Relaxed surfaces of VNbO5 (P4/n)

Miller indices refer to the conventional cell with roughly a = 6.6 Å, c = 4.1 Å. A slab's termination, or an adsorbate's site, needn't be the most stable one. Unless it was free, the lattice is the bulk crystal's, which may come from another functional.

A (001) slab with H added as an adsorbate (1 H, 6 Nb, 30 O and 6 V atoms), relaxed in r2SCAN with the first 22 atoms held:
43
Lattice="6.7073 0 0 0 6.7073 0 0 0 29.0071" pbc="T T F"
O 5.03 5.03 5.984
Nb 5.03 5.03 7.67
O 5.171 0.312 8.02
O 4.89 3.041 8.02
O 0.312 4.89 8.02
O 3.041 5.171 8.02
V 5.03 1.677 9
V 1.677 5.03 9
O 3.587 1.536 9.938
O 6.474 1.818 9.938
O 1.818 3.587 9.938
O 1.536 6.474 9.938
O 5.03 5.03 10.198
Nb 1.677 1.677 10.44
Nb 5.03 5.03 11.943
O 1.677 1.677 12.185
O 5.196 0.29 12.275
O 4.865 3.064 12.275
O 0.29 4.865 12.275
O 3.064 5.196 12.275
V 5.03 1.677 13.254
V 1.677 5.03 13.254
O 3.626 1.522 14.235
O 6.435 1.832 14.235
O 1.832 3.625 14.233
O 1.521 6.436 14.232
O 5.043 5.031 14.257
Nb 1.676 1.677 14.553
Nb 5.045 5.033 15.996
O 1.67 1.676 16.37
O 5.157 0.238 16.514
O 4.914 3.121 16.515
O 0.247 4.909 16.491
O 3.129 5.155 16.476
V 5.057 1.682 17.437
V 1.695 5.032 17.406
O 6.438 1.798 18.416
O 1.823 3.643 18.392
O 1.584 6.419 18.397
O 3.664 1.564 18.457
Nb 1.73 1.677 18.536
O 1.593 1.683 20.411
H 0.847 1.701 21.012

A (001) slab with H added as an adsorbate (1 H, 6 Nb, 30 O and 6 V atoms, net moment 0.5 μB), relaxed in r2SCAN with the first 22 atoms held:
43
Lattice="6.7073 0 0 0 6.7073 0 0 0 29.0071" pbc="T T F"
O 5.03 5.03 5.984
Nb 5.03 5.03 7.67
O 5.171 0.312 8.02
O 4.89 3.041 8.02
O 0.312 4.89 8.02
O 3.041 5.171 8.02
V 5.03 1.677 9
V 1.677 5.03 9
O 3.587 1.536 9.938
O 6.474 1.818 9.938
O 1.818 3.587 9.938
O 1.536 6.474 9.938
O 5.03 5.03 10.198
Nb 1.677 1.677 10.44
Nb 5.03 5.03 11.943
O 1.677 1.677 12.185
O 5.196 0.29 12.275
O 4.865 3.064 12.275
O 0.29 4.865 12.275
O 3.064 5.196 12.275
V 5.03 1.677 13.254
V 1.677 5.03 13.254
O 3.626 1.522 14.235
O 6.435 1.833 14.234
O 1.832 3.625 14.233
O 1.52 6.436 14.232
O 5.043 5.031 14.256
Nb 1.676 1.677 14.551
Nb 5.045 5.032 15.995
O 1.671 1.676 16.367
O 5.16 0.236 16.511
O 4.91 3.122 16.513
O 0.247 4.906 16.489
O 3.128 5.158 16.472
V 5.058 1.68 17.434
V 1.695 5.03 17.403
O 6.439 1.802 18.413
O 1.827 3.641 18.387
O 1.582 6.417 18.398
O 3.664 1.558 18.453
Nb 1.729 1.672 18.533
O 1.597 1.693 20.408
H 0.858 1.785 21.013

A (001) slab with H added as an adsorbate (1 H, 6 Nb, 30 O and 6 V atoms, net moment 1 μB), relaxed in HSE06+D4 with the first 22 atoms held:
43
Lattice="6.7073 0 0 0 6.7073 0 0 0 29.0071" pbc="T T F"
O 5.03 5.03 5.984
Nb 5.03 5.03 7.67
O 5.171 0.312 8.02
O 4.89 3.041 8.02
O 0.312 4.89 8.02
O 3.041 5.171 8.02
V 5.03 1.677 9
V 1.677 5.03 9
O 3.587 1.536 9.938
O 6.474 1.818 9.938
O 1.818 3.587 9.938
O 1.536 6.474 9.938
O 5.03 5.03 10.198
Nb 1.677 1.677 10.44
Nb 5.03 5.03 11.943
O 1.677 1.677 12.185
O 5.196 0.29 12.275
O 4.865 3.064 12.275
O 0.29 4.865 12.275
O 3.064 5.196 12.275
V 5.03 1.677 13.254
V 1.677 5.03 13.254
O 3.638 1.529 14.207
O 6.423 1.825 14.21
O 1.825 3.629 14.194
O 5.031 5.035 14.229
O 1.529 6.432 14.194
Nb 1.676 1.677 14.518
Nb 5.03 5.035 15.971
O 1.68 1.675 16.269
O 0.267 4.908 16.428
O 3.084 5.154 16.425
O 5.158 0.16 16.509
O 4.895 3.2 16.52
V 5.039 1.681 17.373
V 1.676 5.031 17.359
O 6.502 1.756 18.345
O 1.778 3.655 18.329
O 1.575 6.406 18.332
O 3.569 1.593 18.357
Nb 1.693 1.676 18.555
O 1.663 1.679 20.429
H 0.865 1.708 20.958

A (001) slab (6 Nb, 30 O and 6 V atoms), relaxed in HSE06+D4 with the first 22 atoms held:
42
Lattice="6.7073 0 0 0 6.7073 0 0 0 29.0071" pbc="T T F"
O 5.03 5.03 5.984
Nb 5.03 5.03 7.67
O 5.171 0.312 8.02
O 4.89 3.041 8.02
O 0.312 4.89 8.02
O 3.041 5.171 8.02
V 5.03 1.677 9
V 1.677 5.03 9
O 3.587 1.536 9.938
O 6.474 1.818 9.938
O 1.818 3.587 9.938
O 1.536 6.474 9.938
O 5.03 5.03 10.198
Nb 1.677 1.677 10.44
Nb 5.03 5.03 11.943
O 1.677 1.677 12.185
O 5.196 0.29 12.275
O 4.865 3.064 12.275
O 0.29 4.865 12.275
O 3.064 5.196 12.275
V 5.03 1.677 13.254
V 1.677 5.03 13.254
O 3.643 1.528 14.207
O 6.418 1.826 14.207
O 1.826 3.643 14.207
O 1.528 6.418 14.207
O 5.03 5.03 14.312
Nb 1.677 1.677 14.52
Nb 5.03 5.03 16.04
O 1.677 1.677 16.247
O 5.121 0.23 16.534
O 4.94 3.124 16.534
O 0.23 4.94 16.534
O 3.124 5.121 16.534
V 5.03 1.677 17.45
V 1.677 5.03 17.45
O 3.665 1.588 18.411
O 6.395 1.766 18.411
O 1.766 3.665 18.411
O 1.588 6.395 18.411
Nb 1.677 1.677 18.759
O 1.677 1.677 20.429

A (001) slab with H added as an adsorbate (1 H, 6 Nb, 30 O and 6 V atoms, net moment 1 μB), relaxed in HSE06+D4 with the first 22 atoms held:
43
Lattice="6.7073 0 0 0 6.7073 0 0 0 29.0071" pbc="T T F"
O 5.03 5.03 5.984
Nb 5.03 5.03 7.67
O 5.171 0.312 8.02
O 4.89 3.041 8.02
O 0.312 4.89 8.02
O 3.041 5.171 8.02
V 5.03 1.677 9
V 1.677 5.03 9
O 3.587 1.536 9.938
O 6.474 1.818 9.938
O 1.818 3.587 9.938
O 1.536 6.474 9.938
O 5.03 5.03 10.198
Nb 1.677 1.677 10.44
Nb 5.03 5.03 11.943
O 1.677 1.677 12.185
O 5.196 0.29 12.275
O 4.865 3.064 12.275
O 0.29 4.865 12.275
O 3.064 5.196 12.275
V 5.03 1.677 13.254
V 1.677 5.03 13.254
O 3.631 1.538 14.213
O 6.43 1.816 14.214
O 1.816 3.626 14.206
O 1.536 6.435 14.206
O 5.031 5.031 14.255
Nb 1.677 1.677 14.515
Nb 5.033 5.031 15.978
O 1.68 1.676 16.295
O 5.105 0.204 16.498
O 4.959 3.152 16.499
O 0.247 4.956 16.455
O 3.111 5.107 16.453
V 5.041 1.677 17.369
V 1.68 5.031 17.362
O 3.614 1.608 18.337
O 6.465 1.748 18.324
O 1.755 3.653 18.334
O 1.607 6.408 18.338
Nb 1.695 1.675 18.494
O 1.662 1.681 20.374
H 0.892 1.722 20.943
